Relaxed structures: Sc4CS3

Films of Sc4CS3 with (100) faces were cut to different thicknesses. Each has the bulk's composition, and bare surfaces. The in-plane lattice was held at the bulk's, and all atoms relaxed.

The (100) surface of Sc4CS3 (I4/mmm), 5.0 Å film, relaxed in r2SCAN:
16
Lattice="10.2515 0 0 0 5.0926 0 0 0 15.5176" pbc="T T F"
S 0 2.546 6.076
S 2.653 0 6.26
S 7.599 0 6.26
Sc 0 0 6.515
Sc 2.925 2.546 6.676
Sc 7.327 2.546 6.676
Sc 5.126 0 6.877
C 5.126 2.546 6.886
C 0 0 8.631
Sc 0 2.546 8.641
Sc 2.201 0 8.842
Sc 8.05 0 8.842
Sc 5.126 2.546 9.002
S 2.473 2.546 9.257
S 7.778 2.546 9.257
S 5.126 0 9.442

The (100) surface of Sc4CS3 (I4/mmm), 5.0 Å film, relaxed in PBEsol:
16
Lattice="10.116 0 0 0 5.0352 0 0 0 15.5176" pbc="T T F"
S 0 2.518 6.097
S 2.61 0 6.262
S 7.506 0 6.262
Sc 0 0 6.533
Sc 2.857 2.518 6.689
Sc 7.259 2.518 6.689
Sc 5.058 0 6.87
C 5.058 2.518 6.874
C 0 0 8.644
Sc 0 2.518 8.648
Sc 2.201 0 8.829
Sc 7.915 0 8.829
Sc 5.058 2.518 8.985
S 2.448 2.518 9.255
S 7.668 2.518 9.255
S 5.058 0 9.421

The (100) surface of Sc4CS3 (I4/mmm), 7.6 Å film, relaxed in r2SCAN:
24
Lattice="10.2515 0 0 0 5.0926 0 0 0 18.0353" pbc="T T F"
S 2.575 0 6.269
S 7.676 0 6.269
S 0 2.546 6.362
Sc 5.126 0 6.6
Sc 2.936 2.546 6.554
Sc 7.315 2.546 6.554
C 5.126 2.546 6.673
Sc 0 0 6.813
C 0 0 9.018
Sc 2.361 0 9.018
S 5.126 0 9.018
Sc 7.89 0 9.018
Sc 0 2.546 9.018
S 2.561 2.546 9.018
Sc 5.126 2.546 9.018
S 7.691 2.546 9.018
Sc 0 0 11.222
Sc 5.126 0 11.435
C 5.126 2.546 11.362
Sc 2.936 2.546 11.481
Sc 7.315 2.546 11.481
S 0 2.546 11.673
S 2.575 0 11.766
S 7.676 0 11.766

The (100) surface of Sc4CS3 (I4/mmm), 7.6 Å film, relaxed in PBEsol:
24
Lattice="10.116 0 0 0 5.0352 0 0 0 18.0353" pbc="T T F"
S 2.538 0 6.294
S 7.578 0 6.294
S 0 2.518 6.373
Sc 5.058 0 6.622
Sc 2.865 2.518 6.584
Sc 7.251 2.518 6.584
C 5.058 2.518 6.697
Sc 0 0 6.826
C 0 0 9.018
Sc 2.341 0 9.018
S 5.058 0 9.018
Sc 7.775 0 9.018
Sc 0 2.518 9.018
S 2.526 2.518 9.018
Sc 5.058 2.518 9.018
S 7.59 2.518 9.018
Sc 0 0 11.209
C 5.058 2.518 11.338
Sc 5.058 0 11.413
Sc 2.865 2.518 11.451
Sc 7.251 2.518 11.451
S 2.538 0 11.741
S 7.578 0 11.741
S 0 2.518 11.662

The (100) surface of Sc4CS3 (I4/mmm), 10.1 Å film, relaxed in r2SCAN:
32
Lattice="10.2515 0 0 0 5.0926 0 0 0 20.5529" pbc="T T F"
S 2.597 0 6.267
S 7.655 0 6.267
S 0 2.546 6.288
Sc 2.964 2.546 6.566
Sc 7.287 2.546 6.566
Sc 5.126 0 6.672
C 5.126 2.546 6.715
Sc 0 0 6.764
C 0 0 8.939
Sc 0 2.546 8.929
Sc 2.298 0 8.997
Sc 7.953 0 8.997
S 2.573 2.546 9.012
S 7.679 2.546 9.012
S 5.126 0 9.103
Sc 5.126 2.546 9.12
Sc 0 0 11.433
S 0 2.546 11.45
S 2.553 0 11.541
S 7.699 0 11.541
Sc 5.126 0 11.624
Sc 2.828 2.546 11.556
C 5.126 2.546 11.614
Sc 7.424 2.546 11.556
C 0 0 13.837
Sc 5.126 2.546 13.789
Sc 0 2.546 13.88
Sc 2.161 0 13.987
Sc 8.09 0 13.987
S 5.126 0 14.265
S 2.529 2.546 14.286
S 7.722 2.546 14.286

The (100) surface of Sc4CS3 (I4/mmm), 10.1 Å film, relaxed in PBEsol:
32
Lattice="10.116 0 0 0 5.0352 0 0 0 20.5529" pbc="T T F"
S 2.557 0 6.301
S 7.558 0 6.301
S 0 2.518 6.321
Sc 2.892 2.518 6.612
Sc 7.224 2.518 6.612
Sc 5.058 0 6.704
Sc 0 0 6.797
C 5.058 2.518 6.756
Sc 0 2.518 8.948
C 0 0 8.962
Sc 2.289 0 9.01
Sc 7.827 0 9.01
S 2.539 2.518 9.03
S 7.577 2.518 9.03
S 5.058 0 9.113
Sc 5.058 2.518 9.127
Sc 0 0 11.425
S 0 2.518 11.44
S 2.519 0 11.523
S 7.596 0 11.523
Sc 2.769 2.518 11.543
Sc 7.347 2.518 11.543
Sc 5.058 0 11.605
C 5.058 2.518 11.591
C 0 0 13.796
Sc 0 2.518 13.849
Sc 5.058 2.518 13.756
Sc 2.166 0 13.941
Sc 7.95 0 13.941
S 5.058 0 14.232
S 2.501 2.518 14.252
S 7.615 2.518 14.252

The (100) surface of Sc4CS3 (I4/mmm), 12.6 Å film, relaxed in r2SCAN:
40
Lattice="10.2515 0 0 0 5.0926 0 0 0 23.0705" pbc="T T F"
S 2.594 0 6.249
S 7.658 0 6.249
S 0 2.546 6.302
Sc 2.952 2.546 6.531
Sc 7.3 2.546 6.531
Sc 5.126 0 6.609
C 5.126 2.546 6.687
Sc 0 0 6.765
C 0 0 8.944
Sc 2.276 0 8.974
S 5.126 0 9.036
Sc 7.975 0 8.974
Sc 0 2.546 8.963
S 2.56 2.546 8.997
S 7.691 2.546 8.997
Sc 5.126 2.546 9.069
Sc 0 0 11.535
S 2.554 0 11.535
Sc 5.126 0 11.535
S 7.697 0 11.535
S 0 2.546 11.535
Sc 2.871 2.546 11.535
C 5.126 2.546 11.535
Sc 7.38 2.546 11.535
S 5.126 0 14.034
Sc 5.126 2.546 14.001
C 0 0 14.126
Sc 2.276 0 14.097
Sc 7.975 0 14.097
Sc 0 2.546 14.107
S 2.56 2.546 14.074
S 7.691 2.546 14.074
Sc 0 0 16.306
C 5.126 2.546 16.383
Sc 5.126 0 16.461
Sc 2.952 2.546 16.539
Sc 7.3 2.546 16.539
S 2.594 0 16.822
S 7.658 0 16.822
S 0 2.546 16.768

The (100) surface of Sc4CS3 (I4/mmm), 12.6 Å film, relaxed in PBEsol:
40
Lattice="10.116 0 0 0 5.0352 0 0 0 23.0705" pbc="T T F"
S 2.555 0 6.297
S 7.561 0 6.297
S 0 2.518 6.35
Sc 2.881 2.518 6.59
Sc 7.235 2.518 6.59
Sc 5.058 0 6.657
C 5.058 2.518 6.741
Sc 0 0 6.815
C 0 0 8.986
Sc 2.27 0 9
Sc 7.846 0 9
Sc 0 2.518 8.995
S 2.527 2.518 9.027
S 7.589 2.518 9.027
S 5.058 0 9.061
Sc 5.058 2.518 9.097
Sc 0 0 11.535
S 2.521 0 11.535
Sc 5.058 0 11.535
S 7.595 0 11.535
S 0 2.518 11.535
Sc 2.805 2.518 11.535
C 5.058 2.518 11.535
Sc 7.311 2.518 11.535
S 5.058 0 14.009
S 2.527 2.518 14.043
Sc 5.058 2.518 13.974
S 7.589 2.518 14.043
C 0 0 14.085
Sc 2.27 0 14.07
Sc 7.846 0 14.07
Sc 0 2.518 14.075
Sc 0 0 16.256
C 5.058 2.518 16.33
Sc 5.058 0 16.413
Sc 2.881 2.518 16.481
Sc 7.235 2.518 16.481
S 0 2.518 16.72
S 2.555 0 16.774
S 7.561 0 16.774
